Relaxed structures from a DFT study of InCp adsorbed on fluorinated bixbyite In2O3(111), with 10.1 F per nm²

They can include metastable forms and reference structures, such as a clean host or a free molecule. Learned potentials proposed many of the starting structures, and made any amorphous part.

A slab (C5F18H5In49O63), relaxed in r2SCAN+rVV10 with the first 40 atoms held:
140
Lattice="14.3236 0 0 -7.1618 12.4046 0 0 0 30" pbc="T T F"
O -0.072 6.263 5
O 1.769 9.211 5
O -1.705 9.331 5
O 3.417 6.011 5.369
O -3.668 6.436 5.37
O 0.243 12.359 5.369
O 10.505 0.03 5.508
O 8.788 2.981 5.468
O 1.933 3.287 5.507
O 5.347 3.3 5.468
O 7.343 6.12 5.468
O 9.039 9.083 5.508
In -0.003 8.268 5.784
In 6.966 1.944 5.857
In 9.152 5.06 5.857
In 5.36 5.396 5.857
In -1.804 5.543 5.966
In 3.259 8.071 5.965
In -1.462 11.191 5.966
In 10.611 2.016 6.104
In 3.6 2.203 6.105
In 1.517 5.307 6.093
In 7.268 8.181 6.105
In -3.327 8.433 6.094
In 1.802 11.065 6.093
In 0.326 2.225 6.333
In -5.4 11.005 6.333
In 5.066 11.575 6.333
O 1.904 0.682 6.372
O 12.775 1.308 6.37
O 6.798 10.41 6.373
O 5.116 0.781 6.595
O 11.085 4.04 6.595
O 5.277 7.579 6.595
O -0.346 4.232 6.854
O 3.665 9.989 6.854
O -3.326 10.585 6.854
O 1.596 7.308 7.069
O -1.633 7.364 7.07
O 0.03 10.133 7.069
O 7.253 2.193 7.937
O 5.428 5.038 7.939
O 8.801 5.155 7.947
O 10.549 1.824 8.233
O 3.438 2.361 8.227
O 7.464 8.171 8.25
O 1.891 4.928 8.392
O -3.934 8.28 8.396
O 1.968 11.614 8.367
O 0.311 2 8.533
O -5.592 11.15 8.513
O 5.302 11.667 8.495
In 5.368 1.271 8.726
In 12.582 1.349 8.784
In 10.514 4.037 8.766
In 5.61 7.078 8.75
In 6.883 10.204 8.773
In 2.058 0.846 8.878
In 7.158 4.071 8.944
In -0.003 4.189 8.995
In -3.561 10.292 8.97
In 3.532 10.323 8.956
In 8.742 1.158 9.123
In 3.764 4.279 9.094
In 1.722 7.007 9.106
In -2.079 7.382 9.119
In 0.255 10.482 9.146
In 8.917 6.938 9.171
O 5.19 9.05 9.501
O -3.216 12.324 9.526
O -1.947 3.404 9.581
O -0.308 6.337 9.639
O -1.57 9.457 9.599
O 6.854 0.105 9.705
O 3.795 6.51 9.714
O 10.771 5.927 9.847
O 1.828 9.047 9.805
O 5.472 3.084 9.909
O 8.912 3.263 10.003
O 7.041 5.887 9.989
O 12.773 0.922 10.917
O 1.855 0.859 11.041
O 7.225 10.432 10.992
O 3.675 10.747 11.071
O 9.104 0.821 11.193
O 0.157 4.076 11.178
O 3.268 4.168 11.194
O -3.802 10.147 11.153
F 1.685 6.552 11.333
O 8.748 7.496 11.272
In 5.353 9.574 11.579
O 0.179 10.577 11.612
In -1.594 2.958 11.696
F 5.863 7.414 11.718
O -2.031 7.483 11.652
In -3.585 12.23 11.709
In -0.376 6.184 11.835
In 3.735 6.298 11.806
In -1.674 9.504 11.763
In 0.131 0.051 11.858
In 7.161 0.232 11.887
In 4.912 3.045 11.949
In 10.519 6.444 12.007
In 2.012 9.551 11.998
In 10.923 0.188 12.1
O 5.235 1.03 12.117
In 9.136 2.915 12.111
F 7.025 3.559 12.096
In 7.387 5.873 12.065
In 8.803 9.392 12.138
F -2.187 4.949 12.406
In 1.681 3.738 12.576
O 9.194 4.981 12.602
O 11.044 2.219 12.665
F 5.322 5.131 12.672
F 0.369 8.188 12.659
O 3.784 8.348 12.65
F 0.112 2.053 12.966
F 5.563 11.635 12.98
F -2.247 10.994 13.086
F -5.491 11.375 13.058
F 3.186 2.522 13.316
F 6.711 9.221 13.347
F 2.471 11.252 13.299
F 7.953 1.552 13.371
F -4.236 8.214 13.37
F 0.3 5.124 13.532
F 2.843 5.378 13.49
F 6.923 6.645 14.023
In 5.241 7.894 14.248
H 1.495 9.375 15.307
H 2.028 6.777 15.535
C 2.438 8.952 15.626
C 2.705 7.587 15.76
C 3.588 9.695 15.931
H 3.679 10.77 15.877
C 4.047 7.431 16.165
C 4.618 8.805 16.281
H 4.493 6.543 16.593
H 5.535 9.051 16.8

A slab (C5F18H5In49O63), relaxed in r2SCAN+rVV10 with the first 40 atoms held:
140
Lattice="14.3236 0 0 -7.1618 12.4046 0 0 0 30" pbc="T T F"
O -0.072 6.263 5
O 1.769 9.211 5
O -1.705 9.331 5
O 3.417 6.011 5.369
O -3.668 6.436 5.37
O 0.243 12.359 5.369
O 10.505 0.03 5.508
O 8.788 2.981 5.468
O 1.933 3.287 5.507
O 5.347 3.3 5.468
O 7.343 6.12 5.468
O 9.039 9.083 5.508
In -0.003 8.268 5.784
In 6.966 1.944 5.857
In 9.152 5.06 5.857
In 5.36 5.396 5.857
In -1.804 5.543 5.966
In 3.259 8.071 5.965
In -1.462 11.191 5.966
In 10.611 2.016 6.104
In 3.6 2.203 6.105
In 1.517 5.307 6.093
In 7.268 8.181 6.105
In -3.327 8.433 6.094
In 1.802 11.065 6.093
In 0.326 2.225 6.333
In -5.4 11.005 6.333
In 5.066 11.575 6.333
O 1.904 0.682 6.372
O 12.775 1.308 6.37
O 6.798 10.41 6.373
O 5.116 0.781 6.595
O 11.085 4.04 6.595
O 5.277 7.579 6.595
O -0.346 4.232 6.854
O 3.665 9.989 6.854
O -3.326 10.585 6.854
O 1.596 7.308 7.069
O -1.633 7.364 7.07
O 0.03 10.133 7.069
O 7.252 2.193 7.937
O 5.425 5.038 7.939
O 8.799 5.153 7.946
O 10.549 1.823 8.233
O 3.437 2.362 8.228
O 7.462 8.171 8.25
O 1.891 4.927 8.393
O -3.935 8.279 8.396
O 1.967 11.615 8.368
O 0.312 1.999 8.533
O -5.592 11.149 8.514
O 5.303 11.666 8.495
In 5.366 1.274 8.725
In 5.607 7.079 8.749
In 12.582 1.349 8.786
In 10.514 4.035 8.767
In 6.883 10.203 8.777
In 2.058 0.844 8.878
In 7.155 4.07 8.942
In -0.003 4.186 8.996
In -3.559 10.29 8.97
In 3.534 10.325 8.953
In 8.742 1.159 9.126
In 3.762 4.28 9.099
In 1.721 7.005 9.105
In -2.081 7.381 9.119
In 0.254 10.486 9.145
In 8.916 6.937 9.169
O 5.189 9.05 9.505
O -3.214 12.323 9.524
O -1.946 3.403 9.583
O -0.309 6.335 9.636
O -1.567 9.457 9.598
O 6.853 0.111 9.705
O 3.794 6.512 9.715
O 10.768 5.925 9.845
O 1.829 9.048 9.797
O 5.468 3.087 9.912
O 8.91 3.26 10.005
O 7.038 5.887 9.985
O 12.774 0.921 10.917
O 1.857 0.851 11.04
O 7.223 10.426 11
O 3.676 10.749 11.069
O 9.105 0.816 11.198
O 0.16 4.076 11.181
O 3.265 4.178 11.203
O -3.798 10.144 11.153
F 1.683 6.553 11.333
O 8.745 7.494 11.271
O -2.038 7.48 11.642
In 5.347 9.572 11.585
O 0.184 10.585 11.6
In -1.59 2.955 11.698
F 5.858 7.417 11.72
In -3.582 12.224 11.705
In -0.382 6.182 11.828
In 3.739 6.311 11.809
In -1.661 9.498 11.762
In 0.133 0.05 11.86
In 7.154 0.237 11.887
In 4.908 3.049 11.952
In 10.516 6.441 12.005
In 2.011 9.551 11.979
In 10.923 0.184 12.107
O 5.229 1.033 12.121
In 9.138 2.911 12.113
F 7.024 3.551 12.095
In 7.386 5.866 12.057
In 8.808 9.39 12.136
F -2.189 4.946 12.405
In 1.684 3.763 12.59
O 9.192 4.977 12.599
F 0.35 8.197 12.633
O 11.046 2.216 12.668
F 5.323 5.129 12.664
O 3.772 8.345 12.673
F 0.114 2.054 12.966
F 5.567 11.641 12.979
F -2.234 10.992 13.078
F -5.49 11.368 13.061
F 3.186 2.545 13.331
F 2.492 11.218 13.313
F 7.954 1.547 13.374
F -4.237 8.209 13.37
F 6.697 9.222 13.358
F 0.3 5.133 13.53
F 2.855 5.421 13.508
F 6.919 6.63 14.009
In 5.279 7.911 14.276
H 3.312 10.026 15.527
C 4.274 9.738 15.926
H 5.406 11.604 15.926
C 5.354 10.55 16.159
C 4.651 8.371 16.324
H 3.933 7.626 16.65
C 6.417 9.776 16.726
C 6.014 8.471 16.849
H 7.393 10.16 16.986
H 6.58 7.644 17.251

A slab (C5F18H5In49O63), relaxed in r2SCAN+rVV10 with the first 40 atoms held:
140
Lattice="14.3236 0 0 -7.1618 12.4046 0 0 0 30" pbc="T T F"
O -0.072 6.263 5
O 1.769 9.211 5
O -1.705 9.331 5
O 3.417 6.011 5.369
O -3.668 6.436 5.37
O 0.243 12.359 5.369
O 10.505 0.03 5.508
O 8.788 2.981 5.468
O 1.933 3.287 5.507
O 5.347 3.3 5.468
O 7.343 6.12 5.468
O 9.039 9.083 5.508
In -0.003 8.268 5.784
In 6.966 1.944 5.857
In 9.152 5.06 5.857
In 5.36 5.396 5.857
In -1.804 5.543 5.966
In 3.259 8.071 5.965
In -1.462 11.191 5.966
In 10.611 2.016 6.104
In 3.6 2.203 6.105
In 1.517 5.307 6.093
In 7.268 8.181 6.105
In -3.327 8.433 6.094
In 1.802 11.065 6.093
In 0.326 2.225 6.333
In -5.4 11.005 6.333
In 5.066 11.575 6.333
O 1.904 0.682 6.372
O 12.775 1.308 6.37
O 6.798 10.41 6.373
O 5.116 0.781 6.595
O 11.085 4.04 6.595
O 5.277 7.579 6.595
O -0.346 4.232 6.854
O 3.665 9.989 6.854
O -3.326 10.585 6.854
O 1.596 7.308 7.069
O -1.633 7.364 7.07
O 0.03 10.133 7.069
O 7.249 2.199 7.922
O 5.449 5.054 7.933
O 8.79 5.155 7.925
O 10.554 1.808 8.216
O 3.451 2.37 8.215
O 1.93 4.907 8.341
O 7.462 8.186 8.256
O -3.927 8.281 8.368
O 1.972 11.615 8.351
O 0.318 2 8.492
O -5.615 11.137 8.517
O 5.323 11.665 8.48
In 5.364 1.281 8.739
In 12.593 1.343 8.785
In 10.514 4.017 8.751
In 5.616 7.094 8.789
In 2.06 0.846 8.856
In 7.165 4.083 8.946
In 6.878 10.197 8.931
In 0.027 4.18 8.975
In -3.576 10.287 8.986
In 3.553 10.333 8.976
In 8.737 1.152 9.114
In 3.786 4.295 9.112
In 1.778 6.991 9.108
In -2.05 7.381 9.109
In 0.234 10.484 9.145
In 8.931 6.945 9.166
O -1.933 3.397 9.548
O -0.248 6.299 9.537
O 5.179 9.046 9.549
O -3.225 12.328 9.505
O -1.602 9.49 9.576
O 6.856 0.114 9.682
O 10.783 5.885 9.748
O 3.82 6.474 9.735
O 1.811 9.062 9.713
O 5.487 3.097 9.895
O 8.912 3.243 9.961
O 7.075 5.908 9.987
O 12.81 0.935 10.878
O 1.814 0.901 10.956
O 0.183 4.045 11.125
O 7.14 10.405 11.14
O 3.708 10.806 11.057
O 9.09 0.826 11.18
O 3.298 4.167 11.195
O -3.825 10.185 11.158
F 1.693 6.467 11.294
O -1.97 7.401 11.336
O 8.878 7.498 11.259
O 0.13 10.552 11.536
In -1.561 2.937 11.669
F 5.878 7.424 11.741
In -3.622 12.287 11.711
In -0.341 6.149 11.751
In -1.744 9.414 11.78
In 5.232 9.476 11.761
In 0.144 0.043 11.876
In 7.152 0.198 11.881
In 4.942 3.073 11.95
In 3.763 6.349 11.911
In 10.598 6.384 11.912
In 1.944 9.569 11.911
In 10.928 0.195 12.108
O 5.242 1.048 12.052
In 9.128 2.899 12.078
F 7.05 3.557 12.05
In 7.431 5.929 12.066
In -5.377 9.369 12.309
F -2.139 4.936 12.373
O 3.497 8.342 12.356
In 1.703 3.723 12.548
O 9.242 4.952 12.507
O 11.048 2.235 12.609
F 0.207 8.162 12.558
F 5.376 5.133 12.65
F 0.137 2.095 12.943
F -2.174 11.015 13.013
F -5.305 11.725 13.051
F 5.592 11.922 13.085
F 3.187 2.441 13.235
F -3.544 8.168 13.177
F 2.366 11.292 13.215
F 7.917 1.543 13.34
F 0.303 5.105 13.458
F 2.854 5.29 13.498
F 5.713 9.321 13.788
F 7.311 6.679 13.999
In 7.624 8.765 14.589
H -4.839 11.591 16.34
H -3.467 9.305 16.487
C -5.264 10.615 16.52
C -4.537 9.404 16.599
C 7.701 10.339 16.656
H 6.889 11.051 16.666
C 8.894 8.351 16.787
C 7.551 8.906 16.812
H 9.135 7.307 16.922
H 6.675 8.406 17.204
